Relaxed structures: amorphous Sb30Si18Ge10Te42

A learned potential made each cell by melting and quenching, and DFT then relaxed it at 0 K.

A cell of the glass, with its volume free (10 Ge, 30 Sb, 18 Si and 42 Te atoms), relaxed in r2SCAN+rVV10:
100
Lattice="14.7776 0 0 0 14.7776 0 0 0 14.7776" pbc="T T T"
Te 12.913 0.567 0.076
Te 0.436 12.189 0.108
Sb 8.013 4.644 0.251
Sb 0.666 1.898 0.485
Ge 10.664 4.542 0.508
Te 14.707 8.407 0.596
Ge 11.045 6.965 0.818
Si 7.22 8.824 0.967
Te 6.39 12.684 0.963
Te 14.675 4.575 1.123
Sb 2.835 11.261 1.17
Sb 4.829 7.713 1.253
Te 10.947 11.001 1.341
Te 9.428 14.423 1.606
Ge 7.166 1.216 1.969
Si 11.501 1.074 2.118
Sb 3.518 3.764 2.179
Te 8.849 7.345 2.305
Si 7.032 10.72 2.332
Si 10.779 3.281 2.549
Sb 13.107 7.066 2.572
Sb 3.531 13.76 2.56
Sb 5.912 5.388 2.653
Si 9.179 11.041 3.19
Te 8.4 3.063 3.445
Te 13.934 13.018 3.513
Te 1.272 10.16 3.595
Sb 4.829 1.61 3.7
Te 0.215 1.925 3.684
Si 1.27 14.375 3.874
Sb 3.61 8.483 3.981
Si 5.51 10.409 4.119
Te 2.332 5.185 4.3
Te 12.567 9.303 4.302
Sb 9.481 13.374 4.349
Te 12.187 4.091 4.41
Sb 12.599 0.618 4.485
Si 4.856 12.593 4.546
Sb 9.784 9.177 4.937
Sb 6.873 14.1 5.348
Sb 5.013 5.97 5.485
Si 1.695 10.854 6.05
Te 5.123 3.208 6.218
Te 7.958 6.078 6.338
Sb 0.053 7.1 6.35
Te 6.556 9.607 6.301
Si 3.334 12.523 6.329
Te 2.139 14.74 6.25
Te 10.304 11.451 6.775
Sb 8.033 3.389 6.94
Te 2.658 8.612 6.893
Te 0.51 4.366 6.975
Te 14.307 11.585 7.055
Sb 7.579 12.077 7.401
Sb 13.815 1.17 7.841
Te 11.104 4.76 7.819
Ge 11.93 13.871 8.157
Te 4.072 12.236 8.726
Te 13.603 7.707 8.816
Te 9.483 0.122 8.873
Ge 5.342 14.675 8.856
Sb 13.461 3.773 9.097
Te 3.146 1.521 9.549
Ge 1.332 8.345 9.622
Sb 0.648 12.189 9.634
Te 7.076 3.221 9.653
Sb 4.718 5.982 9.774
Te 9.082 7.763 9.885
Sb 11.274 10.176 10.027
Sb 0.495 0.288 10.122
Si 10.476 5.639 10.12
Te 1.969 5.804 10.344
Te 4.8 8.789 10.285
Te 8.535 11.077 10.345
Te 12.705 12.817 10.578
Si 8.6 13.538 10.808
Si 8.911 4.22 11.083
Te 6.237 14.181 11.371
Te 10.41 2.303 11.739
Sb 12.472 6.109 11.802
Te 0.876 9.25 12.144
Ge 3.253 1.865 12.16
Ge 5.37 5.558 12.344
Si 3.387 8.922 12.392
Si 8.826 7.699 12.466
Te 0.967 3.069 12.579
Ge 1.772 12.623 12.577
Si 7.782 5.618 12.662
Sb 12.011 10.031 12.838
Te 4.108 11.256 13.115
Te 9.79 13.613 13.05
Si 11.022 7.697 13.283
Sb 7.578 9.826 13.337
Sb 12.277 3.654 13.374
Sb 4.796 3.328 13.714
Sb 0.944 6.173 13.717
Ge 3.709 6.89 13.709
Te 3.247 14.635 13.749
Si 9.845 11.148 13.813
Te 7.34 2.039 13.99

A cell of the glass, with its volume free (10 Ge, 30 Sb, 18 Si and 42 Te atoms), relaxed in r2SCAN+rVV10:
100
Lattice="14.7624 0 0 0 14.7624 0 0 0 14.7624" pbc="T T T"
Ge 2.032 1.21 0.014
Si 11.927 8.062 0.355
Sb 0.345 13.844 0.391
Si 3.856 4.371 0.77
Te 4.343 0.31 0.92
Te 7.871 10.861 0.915
Te 3.758 6.973 1.115
Te 12.886 1.201 1.18
Te 12.076 11.895 1.152
Te 9.588 3.469 1.422
Te 1.762 3.22 1.698
Ge 6.304 7.294 1.802
Sb 6.052 3.263 1.911
Te 0.446 9.477 2.251
Te 4.075 10.657 2.401
Sb 11.034 14.157 2.408
Ge 12.786 8.534 2.614
Ge 6.425 9.594 2.735
Te 1.31 13.635 3.219
Ge 6.793 5.448 3.301
Sb 9.472 5.795 3.339
Sb 10.937 10.345 3.316
Te 7.744 13.195 3.536
Ge 4.018 13.07 3.742
Te 13.148 6.276 3.945
Te 4.744 1.841 4.06
Te 8.536 1.027 4.512
Te 3.013 5.668 4.532
Sb 0.565 11.092 4.52
Te 12.585 13.943 4.892
Te 12.601 2.897 4.996
Si 7.16 9.703 5.046
Sb 9.912 3.721 5.319
Si 5.466 5.513 5.251
Te 9.155 8.223 5.465
Sb 12.566 11.188 5.553
Si 7.433 11.976 5.72
Sb 1.919 1.543 5.837
Sb 5.997 3.198 6.148
Si 14.06 6.882 6.247
Te 1.266 8.521 6.189
Te 5.04 8.966 6.28
Te 3.292 12.179 6.317
Si 2.165 4.126 6.378
Sb 10.358 0.295 6.543
Sb 6.614 6.79 7.228
Si 5.615 12.491 7.159
Si 0.165 4.978 7.323
Te 9.372 12.511 7.313
Si 13.378 3.205 7.408
Te 5.905 0.202 7.657
Si 4 3.671 7.747
Te 12.308 7.823 7.803
Sb 9.794 4.98 7.934
Te 14.713 1.175 8.014
Sb 3.285 1.219 8.387
Te 8.401 2.488 8.55
Ge 1.035 9.668 8.572
Te 14.508 11.915 8.651
Te 7.914 9.73 8.774
Si 11.809 3.717 9.105
Si 6.409 11.684 9.249
Te 5.073 5.361 9.283
Ge 14.276 8.041 9.584
Sb 3.394 8.701 9.57
Te 11.737 14.293 9.65
Sb 0.694 5.648 9.811
Te 3.102 12.932 10.232
Sb 7.339 13.964 10.318
Sb 10.364 2.031 10.535
Te 11.419 10.379 10.491
Si 13.147 4.805 10.703
Te 9.542 6.79 10.717
Sb 4.759 10.782 11.008
Si 12.865 8.579 11.471
Sb 8.885 9.537 11.519
Sb 0.841 11.803 11.573
Si 11.835 6.505 11.75
Sb 4.891 0.03 11.766
Sb 8.415 4.09 11.999
Te 2.254 8.222 12.124
Te 14.632 14.403 12.108
Sb 2.042 2.289 12.275
Sb 11.843 13.488 12.346
Sb 13.827 3.037 12.578
Te 6.282 7.258 12.554
Te 8.733 12.681 12.602
Te 3.873 4.281 12.991
Te 7.052 1.932 13.344
Sb 11.152 1.363 13.589
Ge 4.398 8.819 13.742
Te 13.767 9.229 13.751
Si 11.543 6.006 14.008
Sb 4.988 12.911 14.003
Si 9.374 5.034 14.243
Te 2.348 11.828 14.203
Sb 9.554 9.002 14.468
Sb 8.72 0.008 14.59
Ge 7.856 6.952 14.635
Te 13.67 4.859 14.727

A cell of the glass, with its volume free (10 Ge, 30 Sb, 18 Si and 42 Te atoms), relaxed in r2SCAN+rVV10:
100
Lattice="14.7927 0 0 0 14.7927 0 0 0 14.7927" pbc="T T T"
Te 4.143 4.963 0.289
Te 13.872 4.25 0.421
Sb 6.914 5.593 0.425
Te 6.221 9.246 0.582
Sb 0.139 10.96 0.643
Te 10.505 6.596 0.787
Te 10.65 0.808 0.894
Te 13.125 13.089 1.005
Ge 2.765 11.517 1.079
Si 8.621 2.225 1.413
Te 9.038 12.362 1.548
Sb 3.088 14.091 1.639
Sb 14.052 8.76 2.338
Te 1.705 2.788 2.455
Te 6.644 1.026 2.557
Ge 7.807 10.129 2.642
Si 11.4 12.07 2.575
Si 3.418 4.595 2.699
Ge 3.936 9.937 2.729
Si 11.054 5.168 2.82
Te 11.419 9.57 2.809
Si 13.087 3.996 2.867
Si 9.261 3.694 3.085
Sb 12.48 1.458 3.256
Sb 7.212 5.273 3.317
Te 1.892 6.806 3.314
Te 5.8 11.893 3.516
Te 1.4 14.234 3.883
Sb 5.335 3.245 4.076
Sb 9.063 14.427 4.422
Ge 0.275 4.127 4.466
Ge 2.479 10.283 4.834
Sb 0.228 11.758 4.829
Te 11.623 13.197 4.845
Te 11.324 6.475 4.937
Sb 10.28 2.247 5.026
Sb 8.64 7.582 5.055
Te 5.546 8.373 5.319
Te 14.326 1.689 5.603
Si 1.714 8.112 5.564
Te 9.77 10.245 5.784
Si 5.895 10.871 5.823
Te 3.788 0.608 6.161
Te 3.397 4.471 6.367
Te 14.117 8.795 6.383
Te 7.425 2.997 6.643
Ge 3.737 11.253 6.701
Si 7.857 11.305 6.994
Te 8.023 13.847 7.012
Te 13.638 5.336 7.207
Si 2.75 6.76 7.225
Sb 8.526 5.594 7.297
Te 0.445 12.942 7.464
Si 3.021 13.387 7.487
Si 4.78 7.843 7.705
Ge 13.781 2.746 8.015
Te 11.506 1.37 8.25
Sb 5.54 1.555 8.318
Ge 1.053 5.659 8.591
Si 6.711 6.878 8.647
Si 4.234 3.799 8.738
Te 10.618 7.8 8.836
Sb 14.706 10.002 8.892
Te 3.913 9.866 8.974
Te 1.205 1.368 9.552
Sb 7.678 10.954 9.608
Si 8.283 8.388 9.719
Sb 10.34 12.133 9.659
Te 4.312 13.346 9.679
Si 2.123 3.751 9.777
Ge 11.944 9.95 9.754
Te 5.593 5.336 10.324
Te 8.532 0.623 10.437
Te 0.079 7.33 10.442
Si 10.636 2.01 10.486
Te 9.596 4.292 10.721
Sb 13.671 3.998 10.926
Si 3.076 0.33 11.016
Te 14.639 12.91 11.473
Te 4.664 2.122 11.719
Sb 11.662 5.865 11.852
Sb 2.465 6.871 11.945
Te 8.059 7.61 12.129
Te 12.457 1.736 12.294
Sb 1.592 4.122 12.293
Te 12.296 9.361 12.311
Sb 10.84 12.836 12.424
Sb 0.63 10.404 12.597
Ge 2.094 13.665 12.637
Sb 7.644 10.213 13.145
Sb 8.715 14.689 13.195
Sb 3.367 11.374 13.252
Te 6.105 13.645 13.739
Sb 7.648 3.031 13.95
Sb 11.193 4.081 14.084
Sb 10.355 10.621 14.15
Sb 5.218 1.498 14.541
Te 1.641 7.814 14.473
Te 1.254 0.375 14.563
Sb 13.558 7.187 14.687

A cell of the glass, with its volume free (10 Ge, 30 Sb, 18 Si and 42 Te atoms), relaxed in r2SCAN+rVV10:
100
Lattice="14.7838 0 0 0 14.7838 0 0 0 14.7838" pbc="T T T"
Sb 5.799 5.865 0.005
Sb 0.479 8.832 0.236
Sb 11.204 14.76 0.261
Te 14.413 5.503 0.453
Si 0.788 1.698 0.572
Si 11.487 2.558 0.596
Te 10.906 11.1 0.607
Te 4.138 14.649 0.654
Te 5.754 9.669 0.856
Si 13.753 3.114 1.124
Sb 12.481 8.858 1.187
Te 3.677 4.127 1.582
Te 7.003 2.548 1.768
Te 7.656 13.2 2.051
Sb 2.6 1.392 2.507
Ge 7.122 5.05 2.602
Te 9.882 5.512 2.586
Sb 2.879 11.659 2.562
Te 3.353 7.628 2.732
Si 10.762 3.082 2.782
Sb 9.966 11.936 3.137
Sb 1.041 9.494 3.188
Te 13.188 3.107 3.606
Sb 1.768 5.419 3.656
Sb 9.215 1.295 3.95
Te 1.363 13.718 3.954
Te 13.422 11.291 4.129
Sb 11.525 14.198 4.108
Te 7.621 8.792 4.201
Te 4.928 11.34 4.522
Te 6.624 4.708 5.25
Te 11.484 8.316 5.19
Sb 9.295 6.451 5.335
Te 5.128 0.627 5.427
Sb 3.574 3.823 5.393
Sb 4.857 8.547 5.434
Te 0.212 6.945 5.551
Te 0.985 2.733 6.024
Sb 7.907 12.841 6.036
Si 8.062 10.179 6.327
Ge 9.531 2.271 6.437
Te 11.281 4.256 6.376
Te 2.281 10.153 6.353
Sb 2.617 14.404 6.443
Ge 10.521 13.398 6.473
Si 13.628 11.168 6.633
Si 10.219 9.539 6.962
Sb 14.555 4.927 7.419
Te 4.008 5.606 7.53
Ge 11.488 11.441 7.609
Sb 7.422 3.281 7.692
Sb 3.952 12.038 7.661
Te 14.56 13.281 7.721
Si 10.487 0.583 7.836
Ge 5.923 1.026 7.902
Sb 0.162 9.333 8.024
Te 6.332 9.371 7.983
Te 12.735 1.354 8.795
Si 10.904 5.06 8.785
Te 8.58 6.219 8.778
Sb 6.996 13.426 8.753
Si 10.105 8.268 8.905
Te 1.72 1.837 9.312
Sb 1.939 5.142 9.424
Te 12.298 7.077 9.417
Si 0.391 11.507 9.503
Si 9.087 14.753 9.563
Ge 4.346 1.846 9.808
Si 11.866 3.347 10.135
Te 2.334 7.979 10.118
Ge 11.423 11.551 10.139
Te 2.678 12.226 10.208
Te 9.344 9.984 10.575
Sb 5.14 7.24 10.76
Te 8.279 1.991 10.856
Te 4.953 4.085 11.051
Ge 10.31 13.523 11.187
Te 13.861 4.359 11.416
Ge 0.562 2.189 11.675
Sb 13.646 11.23 11.655
Te 4.739 0.147 11.78
Si 10.597 2.403 11.827
Te 5.447 10.132 11.761
Sb 14.077 14.603 11.96
Sb 14.095 8.41 12.149
Si 11.557 0.344 12.498
Te 8.231 12.844 12.622
Te 7.677 6.764 12.766
Sb 3.587 6.889 13.198
Te 11.604 8.076 13.395
Sb 7.725 9.536 13.509
Si 2 2.641 13.552
Si 4.197 1.731 13.697
Te 10.3 4.037 13.713
Sb 6.38 3.212 13.753
Si 4.035 9.456 13.815
Te 2.062 10.987 13.921
Ge 2.055 4.891 14.414
Sb 8.309 0.106 14.662
Te 14.724 14.177 14.73

A cell of the glass, with its volume free (10 Ge, 30 Sb, 18 Si and 42 Te atoms), relaxed in r2SCAN+rVV10:
100
Lattice="14.8146 0 0 0 14.8146 0 0 0 14.8146" pbc="T T T"
Si 1.918 4.745 0.048
Sb 12.024 14.574 0.087
Si 12.761 3.812 0.638
Sb 2.064 12.063 0.918
Te 0.829 1.105 0.999
Sb 7.876 12.501 1.129
Te 3.738 3.414 1.153
Te 12.177 8.491 1.277
Ge 14.71 5.043 1.363
Sb 6.985 8.253 1.401
Ge 14.551 7.498 1.519
Sb 5.652 10.798 1.716
Si 14.451 11.932 1.879
Te 9.733 5.371 1.953
Te 7.595 1.936 2.232
Sb 10.343 1.265 2.448
Si 6.712 14.32 2.554
Sb 13.539 14.298 2.606
Te 4.235 14.564 2.67
Ge 11.594 3.708 2.832
Te 6.443 5.387 3.626
Te 8.818 8.707 3.58
Te 11.311 12.558 3.642
Te 0.797 4.142 3.659
Ge 0.046 10.747 3.944
Sb 0.616 8.088 3.98
Te 4.279 8.595 4.092
Ge 9.021 6.082 4.45
Ge 6.515 2.874 4.55
Te 7.492 13.245 4.661
Sb 12.722 7.247 4.756
Sb 4.09 1.529 4.946
Sb 2.419 11.738 4.902
Te 1.376 14.376 4.931
Sb 10.159 0.008 5.104
Sb 13.387 4.429 5.421
Si 5.143 6.686 5.423
Sb 7.083 9.793 5.685
Sb 12.911 11.387 5.723
Te 12.61 1.136 6.273
Te 8.433 2.888 6.343
Te 3.627 4.986 6.412
Sb 14.236 13.751 6.917
Si 5.176 0.311 7.026
Te 9.501 10.554 7.089
Sb 5.4 12.549 7.072
Te 6.78 7.426 7.213
Sb 1.561 6.781 7.25
Te 13.084 8.231 7.356
Te 1.357 10.91 7.371
Si 7.217 1.226 7.854
Sb 0.372 4.257 7.863
Sb 10.304 8.053 8.046
Te 11.051 4.515 8.105
Sb 3.806 9.755 8.196
Te 8.639 13.955 8.179
Te 3.313 1.266 8.544
Sb 11.105 0.254 9.409
Sb 13.262 5.541 9.585
Te 12.701 12.043 9.551
Sb 2.51 7.73 9.838
Te 4.707 11.938 9.787
Si 6.889 2.029 10.013
Si 10.734 2.797 10.007
Te 14.666 1.14 10.182
Te 4.565 5.079 10.168
Ge 1.973 14.09 10.17
Te 8.57 5.796 10.404
Sb 0.104 9.277 10.378
Ge 4.588 2.433 10.708
Te 10.997 8.426 10.839
Si 8.632 3.316 10.9
Te 8.416 11.361 10.874
Si 11.08 10.931 10.967
Sb 7.122 14.577 11.256
Ge 12.499 3.696 11.414
Si 6.389 6.022 11.613
Te 5.57 8.431 11.629
Te 1.803 11.006 11.844
Sb 9.885 0.128 12.073
Si 14.282 2.402 12.311
Te 1.444 4.012 12.45
Te 14.089 7.613 12.53
Te 3.109 14.771 12.593
Si 7.385 9.833 12.677
Te 13.923 13.454 12.994
Sb 10.273 12.214 13.099
Ge 4.683 3.165 13.406
Sb 8.809 2.945 13.519
Te 11.481 4.991 13.512
Te 6.536 1.086 13.767
Te 5.917 11.676 13.787
Te 6.734 5.056 13.959
Si 0.864 10.429 14.099
Si 1.291 14.002 14.157
Te 9.037 8.811 14.267
Si 0.946 8.143 14.359
Si 13.58 1.83 14.485
Te 3.135 6.948 14.462
Sb 13.122 10.854 14.67

A cell of the glass, with its volume free (10 Ge, 30 Sb, 18 Si and 42 Te atoms), relaxed in r2SCAN+rVV10:
100
Lattice="14.7445 0 0 0 14.7445 0 0 0 14.7445" pbc="T T T"
Sb 7.916 3.989 0.191
Te 7.664 0.377 0.308
Sb 4.709 6.653 0.539
Te 0.818 7.391 0.584
Sb 13.119 13.714 0.886
Te 3.938 1.211 1.115
Ge 10.142 9.183 1.062
Ge 9.361 13.314 1.071
Si 14.047 11.28 1.179
Si 9.85 5.315 1.325
Si 1.945 14.502 1.41
Sb 5.484 13.613 1.702
Te 8.09 11.185 1.836
Sb 1.662 10.336 1.975
Te 14.659 1.078 2.079
Te 11.458 3.473 2.065
Sb 13.156 7.116 2.117
Te 5.181 8.887 2.061
Te 5.198 4.528 2.49
Te 12.352 9.884 2.636
Te 11.121 13.761 2.92
Te 1.139 4.082 3.041
Sb 8.575 6.95 2.983
Te 2.718 12.793 3.132
Sb 2.655 6.902 3.98
Si 7.135 5.041 4.062
Te 8.628 2.99 4.414
Sb 13.89 4.683 4.802
Te 5.134 1.529 4.939
Te 10.528 6.586 4.985
Te 7.101 9.483 5.001
Te 0.076 7.384 5.087
Sb 3.257 9.546 5.092
Te 7.756 13.315 5.218
Te 1.704 0.906 5.328
Te 12.661 1.259 5.373
Te 14.358 12.01 5.411
Sb 3.541 5.104 6.106
Si 6.144 5.614 6.14
Si 7.148 2.149 6.275
Te 10.68 10.567 6.343
Ge 11.406 13.776 6.301
Si 8.172 11.205 6.531
Ge 1.282 10.454 6.687
Si 6.477 7.827 6.821
Si 14.622 1.395 6.942
Si 10.267 8.101 6.999
Si 8.04 0.185 7.174
Sb 3.747 0.702 7.231
Te 0.405 3.871 7.399
Ge 4.328 8.695 7.396
Sb 3.139 12.387 7.355
Si 13.241 12.842 7.534
Sb 10.766 2.995 7.691
Si 6.63 3.911 7.743
Si 10.26 0.437 7.882
Te 12.232 7.019 8.061
Te 3.005 6.701 8.401
Te 8.255 7.934 8.633
Sb 14.569 9.06 8.64
Ge 14.442 14.513 8.752
Te 4.558 3.144 8.942
Te 6.497 14.197 9.023
Sb 12.328 10.903 9.065
Sb 7.309 11.414 9.072
Sb 4.482 10.645 9.207
Sb 8.537 3.395 9.541
Sb 2.105 13.68 9.732
Ge 12.16 3.18 10.01
Te 10.423 14.242 10.219
Sb 14.477 4.533 10.295
Sb 1.394 10.923 10.42
Te 1.258 2.059 10.812
Sb 12.984 0.711 10.887
Sb 10.4 4.915 11.197
Sb 5.276 4.901 11.418
Te 13.429 7.541 11.421
Te 13.744 11.974 11.63
Sb 8.03 1.295 11.746
Te 9.831 9.544 11.688
Te 5.087 13.163 12.113
Sb 7.976 11.903 12.226
Te 4.386 8.574 12.268
Te 2.734 5.386 12.554
Si 2.202 9.708 12.627
Te 5.563 2.472 12.757
Ge 9.623 3.15 13.042
Si 0.166 8.555 13.146
Te 13.806 4.309 13.431
Sb 1.608 2.899 13.462
Te 10.584 12.763 13.558
Te 7.149 6.389 13.673
Ge 13.472 10.349 13.748
Si 11.043 10.211 13.768
Te 1.296 13.473 13.925
Sb 6.596 10.177 14.228
Sb 11.907 2.271 14.265
Si 4.884 12.114 14.344
Ge 2.648 11.255 14.413
Te 11.297 6.799 14.52
